Relaxed structures: amorphous Hf51La40Ti9 oxide

A learned potential made each cell by melting and quenching, and DFT then relaxed it at 0 K.

A cell of the glass, with its volume free (Hf18La14O63Ti3), relaxed in r2SCAN+rVV10:
98
Lattice="11.211 0 0 0 11.211 0 0 0 11.211" pbc="T T T"
O 6.945 0.675 0.34
O 2.605 8.297 0.371
O 3.161 5.79 0.517
O 4.412 2.998 0.579
O 9.424 7.039 0.643
O 10.009 2.303 0.672
O 7.815 9.469 0.85
O 0.595 5.562 0.937
O 4.141 0.481 1.164
Hf 9.778 8.9 1.319
O 5.163 9.169 1.282
La 7.119 6.823 1.428
O 0.881 0.68 1.479
O 5.43 5.222 1.821
La 2.419 10.169 1.779
Hf 6.053 10.928 1.814
Hf 2.044 6.77 1.903
O 0.507 8.336 1.894
O 8.432 4.905 2.101
Hf 10.203 5.789 2.211
Hf 11.034 2.111 2.447
La 3.83 2.54 2.928
O 10.988 4.016 3.023
O 3.496 7.633 2.976
O 5.82 1.383 3.078
O 2.877 4.966 3.065
O 9.347 7.452 3.15
O 9.865 9.933 3.218
O 9.351 1.626 3.359
La 7.523 3.309 3.567
O 0.604 6.563 3.61
O 6.295 6.956 3.592
O 7.185 10.467 3.611
Hf 4.646 5.81 3.696
O 3.94 10.602 3.692
O 1.634 1.815 3.753
O 1.676 9.523 4.043
Hf 11.117 8.48 4.055
O 5.303 4.017 4.41
Hf 9.034 0.108 4.561
Hf 3.71 8.739 4.735
Hf 5.596 0.168 4.898
La 1.311 4.662 4.876
La 7.621 8.219 4.871
Hf 2.086 0.209 5.016
O 11.149 11.185 5.211
O 3.926 1.346 5.319
O 7.272 1.335 5.268
O 3.905 6.807 5.405
O 5.485 9.369 5.428
O 8.375 4.081 5.465
O 10.209 8.343 5.783
O 2.847 9.761 6.224
O 9.432 1.329 6.349
O 0.125 3.371 6.311
O 8.379 10.236 6.367
O 3.163 4.106 6.547
La 5.324 3.266 6.741
O 1.057 6.057 6.846
Hf 9.446 3.403 6.918
O 5.78 0.422 7.043
O 1.7 0.757 6.967
O 7.917 7.499 6.988
Ti 11.047 0.494 7.085
Hf 7.692 0.743 7.357
Hf 9.349 8.782 7.6
O 5.633 5.327 7.674
La 3.46 6.271 7.713
O 7.718 2.674 8.022
La 1.889 2.876 7.993
O 9.449 5.07 8.056
O 10.856 10.226 8.112
La 3.906 10.663 8.057
Ti 0.005 5.867 8.267
O 10.803 1.784 8.4
O 10.474 7.527 8.677
La 7.423 6.164 8.765
O 4.049 1.748 8.859
O 3.484 8.46 8.947
O 0.399 4.268 9.191
O 8.219 0.28 9.28
O 8.072 8.786 9.31
O 1.495 6.456 9.446
O 3.474 4.536 9.523
La 1.088 8.716 9.712
O 5.603 9.955 9.873
O 2.348 11.037 10.188
Ti 7.4 10.131 10.297
La 0.009 0.812 10.518
O 6.806 4.416 10.508
La 7.999 2.493 10.556
Hf 1.709 4.778 10.639
O 5.611 6.832 10.571
Hf 3.478 1.524 10.737
O 1.822 2.645 10.728
Hf 4.477 8.434 10.751
O 10.631 9.825 11.027
Hf 4.88 4.8 11.088

A cell of the glass, with its volume free (Hf18La14O63Ti3), relaxed in r2SCAN+rVV10:
98
Lattice="11.177 0 0 0 11.177 0 0 0 11.177" pbc="T T T"
O 3.411 4.294 0.029
La 1.241 5.879 0.419
O 0.84 3.608 0.524
La 8.398 5.28 0.587
O 3.347 8.599 0.744
Hf 10.397 9.105 0.687
O 8.221 9.806 0.705
Ti 2.344 2.665 0.814
Hf 3.03 10.687 0.805
La 7.805 1.476 0.943
O 10.312 0.045 1.062
O 6.056 5.845 1.161
O 1.654 1.03 1.289
O 5.47 3.012 1.311
O 9.087 7.498 1.372
O 0.531 7.753 1.547
O 8.834 3.304 1.737
Hf 4.555 4.791 1.834
O 2.984 6.11 2.101
O 6.195 8.506 2.12
O 4.572 10.898 2.07
Ti 7.985 8.778 2.311
O 10.44 5.405 2.429
O 1.899 10 2.361
O 2.933 3.266 2.454
Hf 2.466 8.116 2.554
O 10.011 9.258 2.847
O 6.947 1.432 3.305
Hf 10.377 7.218 3.253
La 0.239 0.08 3.423
La 4.669 1.811 3.396
Hf 9.731 3.765 3.478
O 8.282 7.32 3.693
Hf 5.352 9.554 3.72
O 4.846 4.775 3.78
O 7.514 10.091 3.798
O 1.262 7.132 3.941
O 3.874 8.26 3.897
O 9.711 1.759 3.998
La 2.404 4.981 4.313
O 8.269 4.452 4.486
O 0.326 3.977 4.573
Hf 8.145 0.716 4.711
La 6.584 5.911 4.836
O 4.39 10.968 4.834
O 1.697 1.244 5.008
O 1.32 9.748 5.034
O 10.465 7.427 5.407
O 6.081 8.492 5.354
O 9.733 10.577 5.422
O 4.167 2.832 5.564
La 8.435 8.604 5.692
Hf 1.191 7.935 5.904
Hf 2.653 10.969 5.945
O 6.984 1.117 6.298
O 2.125 6.191 6.348
La 0.463 2.783 6.5
Hf 5.283 2.094 6.901
O 7.967 6.49 6.939
O 9.987 1.379 7.033
O 5.224 6.322 7.12
O 2.749 9.054 7.098
O 4.126 0.41 7.403
La 5.065 8.78 7.444
Hf 10.51 10.651 7.352
O 6.6 3.602 7.455
O 1.428 0.302 7.638
O 0.283 8.753 7.68
O 8.681 9.714 7.741
O 9.947 3.884 8.175
Hf 6.714 5.466 8.191
O 1.517 3.838 8.419
La 3.181 5.547 8.363
La 8.32 2.115 8.486
La 9.938 6.663 8.554
O 4.318 2.622 8.667
Hf 2.964 1.042 9.023
Hf 1.947 8.833 9.107
O 3.745 7.775 9.191
O 10.072 11.021 9.345
O 6.454 8.81 9.374
O 1.308 6.958 9.465
O 5.233 5.196 9.619
O 7.909 6.125 9.645
Hf 11.157 3.517 9.733
Hf 8.137 9.816 9.71
O 3.237 10.426 9.833
O 7.388 0.47 9.916
O 1.234 1.706 9.918
O 9.674 8.437 10.109
O 7.131 3.217 10.377
Hf 5.144 3.299 10.439
O 10.468 5.29 10.43
O 9.889 2.11 10.472
Ti 11.072 0.601 10.682
O 0.884 9.894 10.706
O 3.707 1.574 10.962
La 5.319 7.668 11.035

A cell of the glass, with its volume free (Hf18La14O63Ti3), relaxed in r2SCAN+rVV10:
98
Lattice="11.0729 0 0 0 11.0729 0 0 0 11.0729" pbc="T T T"
O 10.697 1.063 0.219
La 3.982 1.935 0.176
Ti 9.809 5.484 0.221
O 5.887 3.53 0.472
O 6.246 7.649 0.527
La 1.753 7.151 0.58
O 5.384 10.751 0.627
O 8.044 1.451 0.662
O 0.014 4.33 0.761
Hf 8.156 7.783 0.77
O 8.35 9.74 0.813
O 2.296 10.987 0.819
O 3.685 8.494 0.885
O 10.271 6.966 1.149
O 8.078 5.571 1.328
Ti 0.927 1.037 1.417
O 1.656 2.651 1.596
Hf 7.711 3.318 1.649
La 5.327 5.869 1.63
Hf 7.092 11.063 1.708
Hf 3.791 10.186 2.111
O 4.144 1.189 2.276
O 1.373 5.639 2.624
O 1.597 8.451 2.676
O 9.451 3.524 2.788
O 8.436 7.876 2.79
O 6.941 1.744 2.852
Hf 0.606 3.879 2.943
La 10.419 9.289 2.943
O 0.103 0.649 3.016
O 6.52 4.313 3.03
O 5.612 9.924 3.172
O 8.201 10.467 3.429
O 6.147 7.019 3.577
O 3.647 6.03 3.722
La 8.52 5.675 3.869
O 2.915 10.53 3.892
La 4.866 2.475 3.955
Hf 1.828 7.035 4.028
Hf 7.105 8.782 4.001
O 2.265 3.013 4.098
O 10.735 7.235 4.213
La 8.599 1.599 4.577
O 0.165 4.322 4.885
La 1.51 0.937 4.984
Hf 4.95 6.559 5.194
O 10.909 9.762 5.349
O 4.831 4.408 5.422
O 3.324 7.941 5.409
O 8.394 3.843 5.478
O 8.474 8.256 5.532
O 6.013 8.567 5.794
La 4.174 10.065 5.771
O 6.385 2.077 5.864
La 2.483 4.34 5.98
O 6.799 5.945 5.979
O 10.475 1.714 6.077
O 1.375 6.57 6.055
Hf 10.54 7.863 6.108
O 8.421 0.035 6.308
O 3.789 1.451 6.256
Hf 6.606 3.972 6.424
La 10.164 4.042 7.033
Hf 7.48 9.539 7.025
Hf 10.331 10.969 7.014
O 3.969 6.152 7.129
O 1.277 0.104 7.188
O 5.914 10.774 7.234
O 9.822 6.407 7.387
Ti 2.631 7.628 7.422
O 0.857 8.287 7.724
Hf 5.172 1.43 7.756
O 9.467 9.01 7.78
O 3.413 9.191 7.854
O 7.834 4.353 8.05
La 7.499 6.681 8.125
O 5.146 3.507 8.214
O 2.084 4.311 8.308
O 6.838 8.766 8.778
O 10.048 0.33 8.911
Hf 3.844 5.274 9.04
O 7.141 1.849 9.095
O 10.532 3.1 9.192
Hf 10.596 7.7 9.152
O 4.162 0.581 9.259
O 2.986 7.076 9.29
La 1.581 10.873 9.394
O 5.779 5.616 9.61
Hf 6.755 3.728 9.694
O 0.191 5.901 9.879
La 4.934 9.18 9.99
Hf 9.239 1.725 10.061
O 1.964 2.019 10.058
Hf 1.164 3.796 10.116
O 8.857 6.965 10.062
O 0.533 8.791 10.423
O 8.531 3.759 10.734
O 3.021 4.707 10.824

A cell of the glass, with its volume free (Hf18La14O65Ti4), relaxed in r2SCAN+rVV10:
101
Lattice="11.2435 0 0 0 11.2435 0 0 0 11.2435" pbc="T T T"
O 9.172 10.452 0.088
O 1.348 2.486 0.243
La 10.463 1.272 0.448
O 6.297 10.831 0.525
O 4.031 1.536 0.743
O 1.382 0.005 0.924
Ti 0.936 9.412 1.214
La 3.462 6.311 1.442
O 10.833 7.86 1.416
O 2.499 8.64 1.36
Ti 7.883 10.435 1.38
O 5.251 7.9 1.463
La 10.759 4.963 1.585
O 7.808 8.674 1.699
O 4.344 4.129 1.771
La 4.298 10.522 1.888
O 8.601 0.724 2.197
O 10.634 2.654 2.35
La 2.528 2.607 2.427
O 1.646 4.872 2.593
O 0.124 9.901 2.958
O 7.945 3.192 3.335
Hf 10.407 8.004 3.416
Ti 9.378 2.039 3.478
O 9.783 6.009 3.461
La 6.333 7.895 3.529
O 4.382 1.329 3.572
O 6.898 5.694 3.605
O 3.529 7.121 3.655
La 5.588 3.449 3.755
O 6.001 10.344 3.788
O 2.892 10.336 3.875
O 0.999 7.444 4.058
O 8.746 8.664 4.229
O 9.949 0.501 4.401
O 1.356 1.866 4.351
Hf 2.138 5.699 4.356
Hf 0.654 11.211 4.533
Hf 8.465 4.846 4.556
O 3.566 4.345 4.716
O 9.918 3.286 4.94
Hf 2.606 8.575 4.875
Hf 4.528 11.208 5.116
La 8.097 10.506 5.423
O 4.573 8.842 5.534
O 0.918 9.589 5.603
O 6.776 4.042 5.719
O 0.84 5.035 5.786
Hf 0.508 2.993 5.896
O 2.665 6.855 6.103
O 4.698 1.78 6.271
O 8.653 5.695 6.406
O 2.907 11.063 6.401
O 0.051 1.008 6.515
O 7.934 1.548 6.508
O 10.656 7.73 6.562
O 5.981 10.774 6.673
O 7.618 8.465 6.865
O 2.213 3.006 7.026
La 3.87 4.735 7.049
Hf 5.653 8.427 7.146
O 5.685 6.395 7.28
Hf 0.942 6.595 7.257
Hf 7.12 4.801 7.518
O 9.304 10.704 7.47
Hf 6.243 1.53 7.569
Hf 9.094 7.283 7.626
Hf 3.059 1.333 7.661
Hf 9.582 1.708 7.69
O 10.865 3.243 7.716
La 0.411 10.111 7.843
O 1.658 8.231 8.176
O 5.68 3.489 8.254
O 8.354 3.425 8.547
O 2.293 5.606 8.488
O 10.746 6.162 8.756
O 4.655 8.967 8.75
O 1.767 0.432 8.947
O 4.653 0.819 8.855
O 7.936 6.073 8.966
O 7.14 0.487 9.14
O 9.709 8.572 9.181
O 9.987 0.832 9.433
Hf 8.643 10.342 9.367
O 3.097 2.713 9.538
La 1.024 3.961 9.517
O 7.035 9.1 9.736
Hf 5.511 10.517 9.864
La 2.938 7.971 9.95
Ti 8.692 4.557 10.106
Hf 10.792 7.333 10.539
O 0.737 9.024 10.616
Hf 2.597 0.993 10.719
O 4.654 5.977 10.662
La 5.008 3.546 10.781
O 3.711 10.348 10.788
O 10.093 3.615 10.855
O 7.227 4.375 11.06
O 1.054 6.062 11.081
La 6.844 7.099 11.141
O 9.261 6.168 11.222

A cell of the glass, with its volume free (Hf18La14O63Ti3), relaxed in r2SCAN+rVV10:
98
Lattice="11.1794 0 0 0 11.1794 0 0 0 11.1794" pbc="T T T"
Hf 7.805 0.154 0.137
La 10.927 7.395 0.099
La 4.485 4.166 0.255
O 4.112 8.976 0.257
O 2.658 0.06 0.445
La 9.696 3.741 0.356
O 0.7 9.644 0.481
O 7.17 8.358 0.837
O 8.375 6.059 1.094
O 5.955 11.166 1.195
O 4.374 1.83 1.294
O 0.169 1.006 1.371
Hf 5.251 7.678 1.45
O 2.609 3.938 1.566
O 0.054 5.293 1.617
Hf 2.542 9.423 1.592
O 9.799 8.469 1.777
Hf 10.326 10.456 1.757
Hf 1.985 5.923 1.864
O 5.914 4.112 2.031
O 4.02 6.126 1.953
O 8.466 11.066 2.067
La 2.181 1.763 2.242
O 1.483 7.841 2.193
Ti 8.218 7.822 2.432
O 8.935 3.702 2.616
Hf 7.494 5.045 2.71
O 4.168 8.785 2.804
O 6.516 6.945 2.919
Hf 5.543 0.89 3.015
O 2.074 10.625 3.155
O 9.037 6.341 3.609
O 10.62 10.599 3.701
La 10.813 4.484 3.787
O 7.024 1.758 3.919
La 4.356 4.712 3.854
O 1.933 5.429 3.877
O 3.995 1.933 4.01
O 8.398 8.71 4.08
O 5.563 10.58 4.36
O 6.668 4.654 4.614
O 1.292 2.44 4.672
La 8.532 10.99 4.711
Hf 4.451 8.782 4.842
Hf 1.016 10.154 4.888
O 9.608 2.575 5.059
O 4.482 6.762 5.093
Ti 9.586 7.452 5.105
O 2.537 8.806 5.298
Hf 7.705 3.092 5.407
Ti 2.993 2.048 5.561
O 10.702 5.953 5.555
O 11.017 8.577 5.6
O 2.288 0.19 5.941
La 1.855 6.616 5.918
O 3.58 3.745 6.063
O 10.801 0.057 6.204
Hf 11.119 1.97 6.218
O 8.673 7.322 6.622
La 6.336 6.315 6.707
O 5.234 8.869 6.717
O 7.114 1.813 6.765
O 8.026 4.428 6.904
O 8.21 10.263 6.917
O 4.129 1.438 7.119
O 1.716 2.244 7.3
La 6.065 10.919 7.427
O 1.07 4.898 7.551
O 10.348 2.938 7.792
La 9.893 5.551 7.902
Hf 2.457 0.298 8.02
O 3.262 6.776 7.991
La 9.964 9.324 8.048
Hf 4.012 3.273 8.087
O 5.544 4.432 8.119
O 0.413 7.401 8.573
O 6.599 7.357 8.733
La 7.359 2.984 8.832
O 0.821 10.565 8.764
Hf 0.859 3.183 8.998
O 3.935 10.589 9.007
Hf 1.793 6.046 9.114
La 4.53 8.212 9.234
O 2.778 4.145 9.424
O 2.163 1.533 9.609
O 4.966 2.257 9.712
O 9.181 7.673 9.736
O 8.231 4.92 9.823
O 6.445 11.021 9.818
O 0.059 4.867 9.939
O 10.943 2.138 10.288
Hf 7.536 6.763 10.445
Hf 0.698 0.335 10.62
O 9.69 10.744 10.761
Hf 4.601 0.51 10.858
O 7.981 2.066 10.965
O 5.513 6.458 10.969
O 2.12 6.573 11.015

A cell of the glass, with its volume free (Hf18La14O63Ti3), relaxed in r2SCAN+rVV10:
98
Lattice="11.2477 0 0 0 11.2477 0 0 0 11.2477" pbc="T T T"
O 4.735 0.825 0.125
Ti 9.269 3.405 0.148
Hf 8.428 11.063 0.182
La 4.756 5.149 0.348
O 3.188 6.847 0.495
O 8.457 1.788 0.713
O 6.23 6.849 0.996
O 6.983 9.788 0.967
O 0.653 5.925 1.097
O 11.148 3.276 1.194
O 2.695 3.883 1.294
O 5.832 3.277 1.414
Hf 9.903 6.197 1.37
O 8.705 4.547 1.469
Hf 5.006 10.378 1.552
La 1.922 8.099 1.879
O 10.636 8.198 1.88
O 3.044 10.942 2.193
O 9.01 10.941 2.269
La 10.702 1.448 2.448
O 5.774 0.564 2.636
O 4.647 8.712 2.606
Hf 1.301 4.56 2.669
O 8.335 7.162 2.674
La 4.097 2.336 2.842
Hf 6.266 7.566 2.838
Hf 9.093 9.077 2.97
La 7.191 4.278 3.21
O 10.476 5.412 3.297
O 5.463 5.871 3.411
O 1.848 6.366 3.421
O 8.992 2.456 3.665
O 0.478 3.157 3.913
O 7.236 9.233 3.918
O 2.948 4.066 4.018
O 0.58 0.281 4.146
O 1.915 8.846 4.058
Hf 2.361 10.773 4.129
La 7.325 0.806 4.187
O 6.005 2.68 4.55
O 10.039 9.247 4.633
La 0.076 7.322 4.707
O 3.35 1.217 4.794
Hf 9.958 4.019 4.836
La 3.692 6.153 4.947
O 8.087 4.525 5.296
O 5.363 10.653 5.376
O 5.682 7.79 5.61
Ti 6.557 9.4 5.748
La 1.897 3.046 6.03
O 10.928 5.385 5.984
O 10.339 2.47 6.138
O 2.442 10.61 6.202
O 8.121 10.624 6.174
La 10.575 11.201 6.202
O 2.333 5.279 6.578
Hf 4.299 0.685 6.651
O 5.158 5.47 6.787
O 1.073 7.893 6.826
La 6.323 3.54 6.884
O 4.006 2.574 6.972
O 6.243 1.075 7.342
Hf 0.805 5.972 7.649
Hf 5.546 7.178 7.63
O 6.486 9.227 7.717
Hf 2.068 9.405 7.68
O 0.695 1.431 7.766
O 3.658 8.149 7.904
Ti 10.275 2.808 7.974
O 8.86 3.952 7.962
O 9.372 0.858 8.165
O 0.125 10.105 8.229
Hf 7.615 11.055 8.181
O 0.45 4.037 8.251
O 10.225 6.722 8.447
O 3.632 11.055 8.395
O 7.27 6.578 8.52
Hf 8.809 5.548 9.233
O 1.673 6.496 9.44
Hf 0.095 0.617 9.505
O 4.961 6.76 9.635
O 8.467 9.75 9.695
O 10.47 2.4 9.948
O 5.091 3.46 9.944
La 10.582 8.514 9.913
O 1.974 9.391 9.886
O 7.119 0.656 10.022
Hf 3.234 7.701 9.977
O 7.776 3.826 10.342
Hf 3.326 11.123 10.303
O 1.744 1.046 10.526
La 6.796 8.169 10.466
La 1.162 4.073 10.649
O 10.182 4.951 10.665
Hf 6.272 2.333 10.918
O 8.919 7.107 10.898
O 4.317 9.398 10.988
O 10.414 10.825 11.053
